Relaxed structures from a DFT study of atomic Br adsorbed on β-Si3N4(0001) with 6.0 NH2 and 6.0 NH per nm²

They can include metastable forms and reference structures, such as a clean host or a free molecule. Learned potentials proposed many of the starting structures, and made any amorphous part.

A slab (BrH45N69Si45, net moment 1 μB), relaxed in r2SCAN+rVV10 with the first 60 atoms held:
160
Lattice="13.1581 0 0 -6.5791 11.3953 0 0 0 26" pbc="T T F"
H 10.907 0.976 5
H 6.859 1.361 5
H 1.971 1.461 5
H 4.328 4.775 5
H 0.28 5.159 5
H 8.55 5.26 5
H -2.251 8.573 5
H 6.859 8.957 5
H 1.971 9.058 5
H 4.546 1.866 5.36
H -0.657 2.727 5.36
H 9.268 3.005 5.359
H -2.033 5.664 5.36
H 5.922 6.525 5.36
H 2.689 6.803 5.359
H 4.546 9.463 5.36
H -0.657 10.323 5.36
H -3.89 10.602 5.359
N 8.772 0 6.197
Si 10.487 0.212 6.197
Si 7.731 1.379 6.197
Si 1.52 2.207 6.197
N -0.203 2.392 6.197
N 4.609 2.426 6.197
N 8.752 2.779 6.197
N 2.193 3.798 6.197
Si 3.908 4.011 6.197
Si 1.152 5.177 6.197
Si 8.099 6.006 6.197
N -1.97 6.225 6.197
N 6.376 6.191 6.197
N 2.173 6.577 6.197
N -4.386 7.597 6.197
Si -2.672 7.809 6.197
Si 7.731 8.975 6.197
Si 1.52 9.804 6.197
N -0.203 9.989 6.197
N 4.609 10.023 6.197
N -4.406 10.375 6.197
N 4.386 0 7.649
N 10.985 1.02 7.649
N 1.97 1.372 7.649
N 6.782 1.406 7.649
Si 5.059 1.591 7.649
Si -1.152 2.42 7.649
Si 9.251 3.586 7.649
N -2.193 3.799 7.649
N 4.406 4.818 7.649
N 0.203 5.205 7.649
N 8.549 5.171 7.649
Si -1.52 5.389 7.649
Si 5.427 6.218 7.649
Si 2.672 7.384 7.649
N 4.386 7.597 7.649
N -2.173 8.617 7.649
N 1.97 8.969 7.649
N 6.782 9.003 7.649
Si 5.059 9.188 7.649
Si -1.152 10.017 7.649
Si -3.908 11.183 7.649
N 8.772 0 9.123
Si 10.491 0.201 9.108
Si 7.738 1.388 9.107
Si 1.508 2.208 9.109
N -0.219 2.391 9.093
N 4.618 2.413 9.093
N 8.76 2.792 9.092
N 2.193 3.798 9.123
Si 3.912 4 9.109
Si 1.158 5.187 9.109
Si 8.086 6.007 9.109
N -1.961 6.212 9.094
N 6.36 6.189 9.093
N 2.18 6.591 9.093
N -4.386 7.597 9.117
Si -2.667 7.798 9.108
Si 7.738 8.985 9.108
Si 1.508 9.806 9.108
N -0.219 9.989 9.092
N 4.616 10.01 9.092
N -4.399 10.39 9.093
N 4.384 -0.001 10.641
N 10.988 1.004 10.554
N 1.953 1.377 10.556
N 6.794 1.416 10.554
Si 5.075 1.585 10.563
Si -1.165 2.409 10.563
Si 9.245 3.605 10.562
N -2.192 3.8 10.641
N 4.409 4.801 10.556
N 0.216 5.216 10.556
N 8.53 5.174 10.551
Si -1.503 5.389 10.568
Si 5.419 6.204 10.567
Si 2.668 7.401 10.563
N 4.387 7.595 10.641
N -2.167 8.599 10.552
N 1.955 8.974 10.554
N 6.795 9.018 10.551
Si 5.078 9.183 10.562
Si -1.166 10.002 10.562
Si -3.915 11.197 10.567
N -0.155 2.414 11.936
N 4.565 2.457 11.935
N 8.748 2.719 11.928
N 6.425 6.207 11.94
N -2.009 6.258 11.94
N 2.169 6.524 11.936
N -0.15 10.014 11.928
N 4.56 10.056 11.929
N -4.415 10.324 11.939
Si 10.476 0.231 12.029
Si 7.72 1.36 12.028
Si 1.54 2.206 12.031
Si 3.899 4.028 12.03
Si 1.141 5.161 12.031
Si 8.121 5.998 12.037
Si -2.676 7.832 12.037
Si 7.714 8.959 12.036
Si 1.541 9.804 12.029
N -4.386 7.596 12.139
N 8.772 0 12.175
N 2.193 3.798 12.172
H 4.171 1.826 12.633
H 9.474 2.723 12.642
H -0.502 3.074 12.632
H -2.427 5.635 12.633
H 2.914 6.496 12.632
H 6.09 6.877 12.634
H 4.196 9.426 12.641
H -3.666 10.278 12.631
H -0.515 10.639 12.644
N 10.914 1.127 13.431
N 6.724 1.291 13.431
N 2.107 1.384 13.431
N 4.328 4.93 13.431
N 0.146 5.079 13.431
N 8.709 5.181 13.419
N -2.262 8.749 13.42
N 6.713 8.861 13.42
N 2.101 8.977 13.431
H 1.811 0.434 13.601
H 11.892 1.311 13.599
H 6.078 2.047 13.6
H 8.363 4.255 13.616
H 5.298 5.146 13.603
H -0.53 5.808 13.603
H 1.772 8.037 13.598
H -1.286 8.907 13.619
H 6.084 9.622 13.619
H 10.44 0.857 14.281
H 7.195 1.016 14.281
H 2.118 1.925 14.283
H 3.852 4.669 14.282
H 0.61 4.797 14.282
H 8.752 5.751 14.263
H -2.78 8.502 14.263
H 7.187 8.535 14.263
H 2.101 9.521 14.281
Br -4.387 7.596 15.905

A slab (BrH45N69Si45, net moment 1 μB), relaxed in r2SCAN+rVV10 with the first 60 atoms held:
160
Lattice="13.1581 0 0 -6.5791 11.3953 0 0 0 26" pbc="T T F"
H 10.907 0.976 5
H 6.859 1.361 5
H 1.971 1.461 5
H 4.328 4.775 5
H 0.28 5.159 5
H 8.55 5.26 5
H -2.251 8.573 5
H 6.859 8.957 5
H 1.971 9.058 5
H 4.546 1.866 5.36
H -0.657 2.727 5.36
H 9.268 3.005 5.359
H -2.033 5.664 5.36
H 5.922 6.525 5.36
H 2.689 6.803 5.359
H 4.546 9.463 5.36
H -0.657 10.323 5.36
H -3.89 10.602 5.359
N 8.772 0 6.197
Si 10.487 0.212 6.197
Si 7.731 1.379 6.197
Si 1.52 2.207 6.197
N -0.203 2.392 6.197
N 4.609 2.426 6.197
N 8.752 2.779 6.197
N 2.193 3.798 6.197
Si 3.908 4.011 6.197
Si 1.152 5.177 6.197
Si 8.099 6.006 6.197
N -1.97 6.225 6.197
N 6.376 6.191 6.197
N 2.173 6.577 6.197
N -4.386 7.597 6.197
Si -2.672 7.809 6.197
Si 7.731 8.975 6.197
Si 1.52 9.804 6.197
N -0.203 9.989 6.197
N 4.609 10.023 6.197
N -4.406 10.375 6.197
N 4.386 0 7.649
N 10.985 1.02 7.649
N 1.97 1.372 7.649
N 6.782 1.406 7.649
Si 5.059 1.591 7.649
Si -1.152 2.42 7.649
Si 9.251 3.586 7.649
N -2.193 3.799 7.649
N 4.406 4.818 7.649
N 0.203 5.205 7.649
N 8.549 5.171 7.649
Si -1.52 5.389 7.649
Si 5.427 6.218 7.649
Si 2.672 7.384 7.649
N 4.386 7.597 7.649
N -2.173 8.617 7.649
N 1.97 8.969 7.649
N 6.782 9.003 7.649
Si 5.059 9.188 7.649
Si -1.152 10.017 7.649
Si -3.908 11.183 7.649
N 8.77 0 9.121
Si 10.491 0.201 9.108
Si 7.738 1.391 9.108
Si 1.507 2.209 9.107
N -0.219 2.39 9.093
N 4.618 2.413 9.093
N 8.759 2.794 9.093
N 2.194 3.8 9.122
Si 3.914 3.999 9.108
Si 1.159 5.19 9.108
Si 8.085 6.006 9.108
N -1.96 6.211 9.093
N 6.359 6.189 9.093
N 2.18 6.592 9.093
N -4.385 7.596 9.121
Si -2.665 7.796 9.107
Si 7.738 8.985 9.108
Si 1.505 9.805 9.107
N -0.22 9.986 9.092
N 4.618 10.011 9.092
N -4.4 10.389 9.091
N 10.984 1.006 10.552
N 1.957 1.378 10.552
N 6.795 1.422 10.556
Si 5.077 1.586 10.561
Si -1.164 2.404 10.561
Si 9.245 3.603 10.562
N -2.192 3.799 10.639
N 4.412 4.8 10.556
N 0.217 5.218 10.555
N 8.529 5.174 10.556
Si -1.5 5.386 10.562
Si 5.415 6.206 10.562
Si 2.665 7.403 10.562
N 4.385 7.598 10.64
N -2.169 8.598 10.554
N 1.953 8.975 10.554
N 6.796 9.012 10.553
Si 5.079 9.186 10.562
Si -1.163 10.001 10.562
Si -3.913 11.199 10.56
N -2.192 11.394 10.639
N -0.154 2.407 11.931
N 4.563 2.453 11.937
N 8.753 2.726 11.938
N 6.421 6.219 11.939
N -2.013 6.257 11.935
N 2.167 6.523 11.934
N -0.153 10.011 11.934
N 4.573 10.06 11.932
N -4.41 10.322 11.931
Si 10.482 0.233 12.03
Si 7.724 1.362 12.025
Si 1.538 2.203 12.026
Si 3.896 4.026 12.026
Si 1.14 5.158 12.029
Si 8.117 6.008 12.027
Si -2.684 7.828 12.027
Si 7.717 8.962 12.03
Si 1.543 9.805 12.028
N 8.774 0.001 12.164
N 2.192 3.796 12.164
N -4.388 7.598 12.165
H 4.156 1.825 12.631
H 9.505 2.681 12.627
H -2.406 5.627 12.634
H 2.906 6.501 12.635
H 6.082 6.89 12.629
H -3.679 10.31 12.641
H -0.501 10.667 12.632
H -0.525 3.014 12.66
H 4.234 9.435 12.66
N 10.893 1.143 13.43
N 6.727 1.283 13.428
N 2.12 1.385 13.424
N 4.326 4.926 13.429
N 0.15 5.083 13.431
N 8.683 5.184 13.428
N -2.253 8.729 13.427
N 6.726 8.877 13.433
N 2.103 8.983 13.43
H 1.792 0.447 13.611
H 6.062 2.025 13.589
H 8.38 4.235 13.586
H 5.299 5.138 13.588
H -0.506 5.826 13.617
H 1.781 8.046 13.615
H -1.281 8.924 13.61
H 11.873 1.249 13.662
H 6.148 9.678 13.654
H 10.42 0.824 14.267
H 7.204 1.024 14.28
H 2.053 1.917 14.283
H 3.865 4.641 14.282
H 0.589 4.746 14.275
H 8.666 5.725 14.282
H -2.759 8.51 14.273
H 7.244 8.639 14.271
H 2.166 9.532 14.275
Br 0.108 0.116 15.795
